Relaxed surfaces of BiSeMgLi3 (R3m)

Miller indices refer to the conventional cell with roughly a = 4.5 Å, c = 22.0 Å. A slab's termination, or an adsorbate's site, needn't be the most stable one. Unless it was free, the lattice is the bulk crystal's, which may come from another functional.

A (0001) slab (2 Bi, 6 Li, 2 Mg and 2 Se atoms), relaxed in r2SCAN+rVV10 with the first 6 atoms held:
12
Lattice="4.5855 0 0 -2.2928 3.9712 0 0 0 27.2453" pbc="T T F"
Li 2.293 1.324 11.146
Se 0 2.647 11.908
Li 0 0 12.717
Li 0 2.647 14.528
Bi 0 0 15.551
Mg 2.293 1.324 16.554
Li 0 0 7.389
Bi 2.293 1.324 8.219
Mg 0 2.647 9.222
Li 0 0 18.368
Se 2.293 1.324 19.26
Li 0 2.647 19.705

A (11-20) slab (5 Bi, 15 Li, 5 Mg and 5 Se atoms), relaxed in r2SCAN+rVV10:
30
Lattice="7.7635 0 0 -2.7084 7.4663 0 0 0 23.631" pbc="T T F"
Bi -2.593 7.452 6.863
Li 4.906 4.673 7.28
Li 2.754 1.139 7.399
Mg 0.255 2.661 7.554
Se 2.562 3.751 7.591
Li 2.623 6.334 7.601
Li 6.387 0.891 9.439
Mg -1.381 6.671 9.367
Bi 6.375 3.792 9.504
Se 3.904 0.015 9.557
Li 3.729 2.806 9.661
Li 1.335 4.746 9.656
Bi 0.027 0.01 11.816
Li 2.711 0.93 11.816
Mg 0.02 2.826 11.816
Se 2.509 3.758 11.816
Li 4.962 4.69 11.816
Li 2.417 6.574 11.816
Li 3.729 2.806 13.971
Li 1.335 4.746 13.975
Se 3.904 0.015 14.074
Bi 6.375 3.792 14.127
Li 6.387 0.891 14.192
Mg -1.381 6.671 14.264
Se 2.562 3.751 16.041
Li 2.623 6.334 16.03
Mg 0.255 2.661 16.077
Li 2.754 1.139 16.232
Li 4.906 4.673 16.351
Bi -2.593 7.452 16.768

A (01-12) slab (4 Bi, 12 Li, 4 Mg and 4 Se atoms), relaxed in r2SCAN+rVV10 with the first 12 atoms held:
24
Lattice="4.5855 0 0 0 7.7635 0 0 0 27.6123" pbc="T T F"
Li 2.293 1.065 10.963
Mg 0 5.124 11.027
Bi 2.293 3.729 11.929
Se 0 7.617 11.931
Li 0 2.317 12.825
Li 2.293 6.449 12.916
Li 0 7.475 14.696
Mg 2.293 3.77 14.76
Bi 0 2.375 15.663
Se 2.293 6.262 15.665
Li 2.293 0.962 16.558
Li 0 5.095 16.649
Li 0 2.293 7.59
Mg 2.293 6.534 7.577
Bi 0 5.071 7.977
Se 2.293 1.191 8.352
Li 2.293 3.715 9.15
Li 0 7.736 9.367
Li 2.293 6.257 18.376
Mg 0 2.346 18.558
Se 0 4.956 19.184
Bi 2.293 1.056 19.607
Li 2.293 3.849 20.05
Li 0 7.349 20.113

A (01-15) slab (5 Bi, 15 Li, 5 Mg and 5 Se atoms), relaxed in r2SCAN+rVV10 with the first 12 atoms held:
30
Lattice="4.5855 0 0 2.2928 9.8524 0 0 0 28.4765" pbc="T T F"
Li 4.586 6.957 11.516
Se 2.293 5.468 11.953
Li 4.586 4.015 12.422
Mg 4.586 0.836 13.113
Bi 4.586 9.056 13.42
Li 2.293 7.409 13.713
Li 2.293 4.289 14.458
Se 4.586 2.8 14.895
Li 2.293 1.347 15.363
Mg 4.586 8.021 16.055
Bi 2.293 6.388 16.361
Li 4.586 4.742 16.655
Bi 2.293 4.653 7.26
Mg 4.586 6.176 7.555
Li 4.586 3.123 7.837
Li 2.293 9.386 8.966
Se 4.586 8.102 9.206
Li 2.293 6.6 9.605
Mg 2.293 3.604 10.037
Bi 4.586 1.927 10.384
Li 2.293 0.326 10.848
Li 4.586 1.742 17.472
Se 2.293 0.21 17.782
Li 2.293 8.583 18.21
Mg 2.293 5.35 19.023
Li 2.293 2.263 19.416
Bi 4.586 3.707 19.53
Li 4.586 8.7 20.044
Se 2.293 7.524 20.537
Li 4.586 6.084 21.045
